Relaxed surfaces of Cu2CdSiTe4 (I-42m)

Miller indices refer to the conventional cell with roughly a = 6.1 Å, c = 11.8 Å. A slab's termination, or an adsorbate's site, needn't be the most stable one. Unless it was free, the lattice is the bulk crystal's, which may come from another functional.

A (001) slab with O added as an adsorbate (2 Cd, 4 Cu, 1 O, 2 Si and 8 Te atoms), relaxed in RPBE with the first 9 atoms held:
17
Lattice="6.2839 0 0 0 6.2839 0 0 0 26.4908" pbc="T T F"
Cu 0 3.142 7.149
Te 1.903 1.606 7.315
Te 4.38 4.678 7.315
Cd 0 0 8.883
Si 3.142 3.142 9.001
Te 4.604 1.706 10.594
Te 1.68 4.578 10.594
Cu 3.142 0 11.967
Cu 0 3.142 12.024
Te 1.632 1.601 13.233
Te 4.728 4.76 13.473
O 1.04 0.469 14.863
Cd 3.075 3.116 15.28
Si 6.024 5.906 15.397
Te 4.556 1.117 16.911
Cu 2.693 5.788 16.916
Te 0.838 4.17 16.967

A (001) slab with O2H added as an adsorbate (2 Cd, 4 Cu, 1 H, 2 O, 2 Si and 8 Te atoms, net moment 1 μB), relaxed in RPBE with the first 9 atoms held:
19
Lattice="6.2839 0 0 0 6.2839 0 0 0 26.4908" pbc="T T F"
Cu 0 3.142 7.149
Te 1.903 1.606 7.315
Te 4.38 4.678 7.315
Cd 0 0 8.883
Si 3.142 3.142 9.001
Te 4.604 1.706 10.594
Te 1.68 4.578 10.594
Cu 3.142 0 11.967
Cu 0 3.142 12.024
Te 1.448 1.442 13.399
Te 4.833 4.839 13.396
Si -0.001 6.272 14.993
Cd 3.161 3.126 15.088
Te 1.368 4.828 16.631
Te 4.979 1.467 16.653
Cu 2.888 0.31 17.657
O 2.945 1.037 19.401
O 2.805 2.458 19.517
H 3.398 2.636 20.276

A (001) slab (2 Cd, 4 Cu, 2 Si and 8 Te atoms), relaxed in RPBE with the first 9 atoms held:
16
Lattice="6.2839 0 0 0 6.2839 0 0 0 26.4908" pbc="T T F"
Cu 0 3.142 7.149
Te 1.903 1.606 7.315
Te 4.38 4.678 7.315
Cd 0 0 8.883
Si 3.142 3.142 9.001
Te 4.604 1.706 10.594
Te 1.68 4.578 10.594
Cu 3.142 0 11.967
Cu 0 3.142 12.024
Te 1.465 1.437 13.397
Te 4.822 4.848 13.398
Si 0.002 0.001 14.986
Cd 3.144 3.136 15.116
Te 5.053 1.536 16.677
Te 1.242 4.752 16.673
Cu 3.149 0.002 16.84
